Relaxed structures: P6/mmm NdGa2(10-12) on Fm-3m HoS(100)

2 cells of NdGa2(10-12) on 5 of HoS(100), with [10-1-1] along [01-3]; the film is strained by +1.9% and +1.6% in the plane and −1.2% along its normal. The learned potential PET-MAD placed the film on the substrate, for up to three pairs of terminations. DFT then relaxed up to 6 Å on each side of the interface, with the rest of the substrate held and the rest of the film rigid, and the same atoms of each slab alone.

The interface (28 Ga, 25 Ho, 14 Nd and 25 S atoms), relaxed in r2SCAN+rVV10:
92
Lattice="3.8588 7.7177 0 -7.7177 3.8588 0 0 0 40.32" pbc="T T F"
S -1.93 1.932 7.428
S -5.789 5.791 7.428
S -1.93 5.791 7.428
S 1.929 5.791 7.428
S -1.93 9.649 7.428
Ho 0 0.002 7.743
Ho -3.859 3.86 7.743
Ho 0 3.86 7.743
Ho -3.859 7.719 7.743
Ho 0 7.719 7.743
Ho -1.929 1.929 10.305
Ho -5.788 5.788 10.305
Ho -1.929 5.788 10.305
Ho 1.929 5.788 10.305
Ho -1.929 9.647 10.305
S -0.001 0.001 10.377
S -3.86 3.86 10.377
S -0.001 3.86 10.377
S -3.86 7.719 10.377
S -0.001 7.719 10.377
Ho 0 0 13.094
S -1.929 1.929 13.094
Ho -3.859 3.859 13.094
Ho 0 3.859 13.094
S -5.788 5.788 13.094
S -1.929 5.788 13.094
S 1.929 5.788 13.094
Ho -3.859 7.718 13.094
Ho 0 7.718 13.094
S -1.929 9.647 13.094
Ho -1.888 1.958 15.845
S -3.835 3.863 15.836
S 0.009 3.878 15.824
Ho -5.753 5.813 15.787
S 0.021 7.735 15.848
S -7.706 3.853 15.898
Ho -1.931 5.817 15.883
Ho 1.914 5.773 15.918
S -3.849 7.748 15.854
Ho -1.905 9.656 15.866
S -5.834 5.694 18.403
S -1.929 1.814 18.51
Ho -0.021 3.845 18.539
Ho -3.73 3.924 18.578
S -1.819 6.015 18.601
Ho -3.909 7.704 18.579
S -1.89 9.65 18.568
S 1.878 5.823 18.773
Ho -3.83 11.533 19.217
Ho 0.099 7.91 19.665
Ga -5.114 5.862 20.925
Ga -1.288 3.854 21.155
Ga -3.787 3.672 21.5
Ga 0.137 1.895 21.576
Nd 1.528 4.69 21.786
Nd -2.397 6.458 21.823
Ga 2.885 7.48 22.164
Ga -1.017 9.295 22.206
Ga 0.502 7.49 22.98
Ga -3.35 9.446 23.031
Nd -1.98 2.531 23.743
Nd -5.789 4.479 23.677
Ga -0.483 5.491 24.144
Ga -4.348 7.434 24.14
Ga 1.001 3.638 24.922
Ga -2.857 5.583 24.943
Nd 2.416 6.479 25.409
Nd -1.439 8.412 25.434
Ga 0.013 1.67 26.069
Ga -3.846 3.6 26.069
Ga -2.393 1.679 26.677
Ga -6.252 3.609 26.677
Nd -0.944 4.58 27.286
Nd -4.802 6.509 27.286
Ga 0.511 7.495 27.979
Ga -3.348 9.424 27.979
Ga 1.973 5.595 28.63
Ga -1.886 7.524 28.63
Nd -0.44 0.757 29.123
Nd -4.299 2.687 29.123
Ga 1.006 3.66 29.85
Ga -2.853 5.59 29.85
Ga -1.417 3.638 30.491
Ga -5.276 5.567 30.491
Nd 0.036 6.54 31.094
Nd -3.823 8.469 31.094
Ga -2.384 1.702 31.891
Ga -6.243 3.631 31.891
Ga 2.823 7.29 32.088
Ga -1.036 9.219 32.088
Nd 0.451 2.558 32.675
Nd -3.408 4.487 32.675

The strained slab of P6/mmm NdGa2(10-12) alone (28 Ga and 14 Nd atoms), relaxed in r2SCAN+rVV10:
42
Lattice="3.8588 7.7177 0 -7.7177 3.8588 0 0 0 25.6" pbc="T T F"
Ga -1.186 4.059 6.96
Ga -5.045 5.988 6.96
Ga 0.205 2.017 7.561
Ga -3.654 3.946 7.561
Nd 1.563 4.732 7.791
Nd -2.296 6.661 7.791
Ga 2.996 7.599 8.47
Ga -0.863 9.528 8.47
Ga 0.577 7.585 9.085
Ga -3.282 9.514 9.085
Nd -1.906 2.62 9.698
Nd -5.765 4.549 9.698
Ga -0.433 5.567 10.141
Ga -4.292 7.496 10.141
Ga 1.038 3.684 10.885
Ga -2.821 5.613 10.885
Nd 2.449 6.507 11.506
Nd -1.41 8.437 11.506
Ga 0.059 1.728 12.075
Ga -3.799 3.657 12.075
Ga -2.347 1.737 12.683
Ga -6.206 3.666 12.683
Nd -0.898 4.637 13.293
Nd -4.756 6.567 13.293
Ga 0.557 7.552 13.985
Ga -3.302 9.481 13.985
Ga 2.019 5.652 14.637
Ga -1.84 7.582 14.637
Nd -0.394 0.815 15.129
Nd -4.252 2.744 15.129
Ga 1.052 3.718 15.856
Ga -2.807 5.647 15.856
Ga -1.371 3.695 16.497
Ga -5.23 5.625 16.497
Nd 0.082 6.597 17.1
Nd -3.776 8.527 17.1
Ga -2.338 1.759 17.897
Ga -6.197 3.689 17.897
Ga 2.869 7.347 18.094
Ga -0.99 9.277 18.094
Nd 0.497 2.615 18.681
Nd -3.362 4.544 18.681

The interface (28 Ga, 25 Ho, 14 Nd and 25 S atoms), relaxed in r2SCAN+rVV10:
92
Lattice="3.8588 7.7177 0 -7.7177 3.8588 0 0 0 40.32" pbc="T T F"
S -1.93 1.932 7.375
S -5.789 5.791 7.375
S -1.93 5.791 7.375
S 1.929 5.791 7.375
S -1.93 9.649 7.375
Ho 0 0.002 7.689
Ho -3.859 3.86 7.689
Ho 0 3.86 7.689
Ho -3.859 7.719 7.689
Ho 0 7.719 7.689
S -0.001 0.001 10.323
Ho -1.929 1.929 10.252
S -3.86 3.86 10.323
S -0.001 3.86 10.323
Ho -5.788 5.788 10.252
Ho -1.929 5.788 10.252
Ho 1.929 5.788 10.252
S -3.86 7.719 10.323
S -0.001 7.719 10.323
Ho -1.929 9.647 10.252
Ho 0 0 13.041
S -1.929 1.929 13.041
Ho -3.859 3.859 13.041
Ho 0 3.859 13.041
S -5.788 5.788 13.041
S -1.929 5.788 13.041
S 1.929 5.788 13.041
Ho -3.859 7.718 13.041
Ho 0 7.718 13.041
S -1.929 9.647 13.041
S -3.863 7.713 15.72
S 0.003 7.723 15.729
Ho -1.918 1.943 15.785
S -7.716 3.86 15.82
S -3.86 3.87 15.831
S -0.005 3.868 15.814
Ho -5.801 5.797 15.825
Ho 1.92 5.787 15.784
Ho -1.933 9.638 15.801
Ho -1.915 5.796 15.876
Ho -3.972 7.688 18.341
S -1.919 1.96 18.449
S 1.908 5.801 18.437
Ho 0.088 7.786 18.384
S -1.944 9.591 18.476
Ho -0.015 3.797 18.583
S -5.781 5.773 18.575
Ho -7.665 3.875 18.687
Ho -3.857 3.857 18.706
S -1.936 5.86 18.715
Nd -2.105 8.332 21.086
Nd 1.809 6.18 21.168
Ga -0.603 1.653 21.496
Ga -4.433 3.544 21.654
Ga 0.74 9.062 21.664
Ga -3.109 11.143 21.871
Nd -1.652 4.32 22.638
Nd -5.499 6.281 22.552
Ga -0.168 7.26 23.337
Ga -4.018 9.198 23.371
Ga -2.616 7.166 23.865
Ga 1.232 5.269 23.968
Nd 2.697 8.199 24.52
Nd -1.156 10.115 24.51
Ga 0.267 3.315 25.082
Ga -3.576 5.286 25.126
Ga -2.113 3.385 25.763
Ga -5.969 5.313 25.762
Nd -0.675 6.264 26.335
Nd -4.534 8.194 26.335
Ga 0.775 9.164 26.946
Ga -3.084 11.093 26.946
Ga 2.227 7.243 27.555
Ga -1.632 9.173 27.555
Nd -0.15 2.482 28.221
Nd -4.009 4.412 28.221
Ga 1.262 5.317 28.869
Ga -2.597 7.247 28.869
Ga -1.093 5.43 29.742
Ga -4.952 7.359 29.742
Nd 0.346 8.3 30.008
Nd -3.513 10.229 30.008
Ga -2.143 3.328 30.627
Ga -6.002 5.257 30.627
Ga -0.712 1.367 31.232
Ga -4.571 3.296 31.232
Nd 0.72 4.229 32.051
Nd -3.138 6.158 32.051
Ga 2.099 6.992 32.208
Ga -1.76 8.921 32.208
Ga -0.356 6.903 32.736
Ga -4.215 8.833 32.736

The strained slab of P6/mmm NdGa2(10-12) alone (28 Ga and 14 Nd atoms), relaxed in r2SCAN+rVV10:
42
Lattice="3.8588 7.7177 0 -7.7177 3.8588 0 0 0 25.6" pbc="T T F"
Nd 1.799 6.478 7.003
Nd -2.06 8.408 7.003
Ga -0.564 1.753 7.58
Ga -4.423 3.679 7.58
Ga -3.081 1.54 7.743
Ga -6.94 3.471 7.745
Nd -1.65 4.407 8.609
Nd -5.506 6.334 8.608
Ga -0.194 7.312 9.162
Ga -4.055 9.239 9.16
Ga 1.241 5.36 9.822
Ga -2.619 7.286 9.816
Nd 2.684 8.244 10.49
Nd -1.175 10.173 10.489
Ga 0.253 3.384 10.977
Ga -3.605 5.315 10.981
Ga -2.115 3.472 11.727
Ga -5.973 5.403 11.729
Nd -0.681 6.341 12.275
Nd -4.54 8.271 12.275
Ga 0.769 9.241 12.886
Ga -3.09 11.17 12.886
Ga 2.221 7.321 13.494
Ga -1.638 9.25 13.494
Nd -0.156 2.559 14.16
Nd -4.015 4.489 14.16
Ga 1.256 5.395 14.808
Ga -2.603 7.324 14.808
Ga -1.099 5.507 15.682
Ga -4.957 7.436 15.682
Nd 0.34 8.377 15.947
Nd -3.519 10.306 15.947
Ga -2.149 3.405 16.566
Ga -6.008 5.334 16.566
Ga -0.718 1.444 17.172
Ga -4.577 3.373 17.172
Nd 0.714 4.306 17.99
Nd -3.144 6.236 17.99
Ga 2.094 7.069 18.147
Ga -1.765 8.999 18.147
Ga -0.362 6.981 18.675
Ga -4.221 8.91 18.675
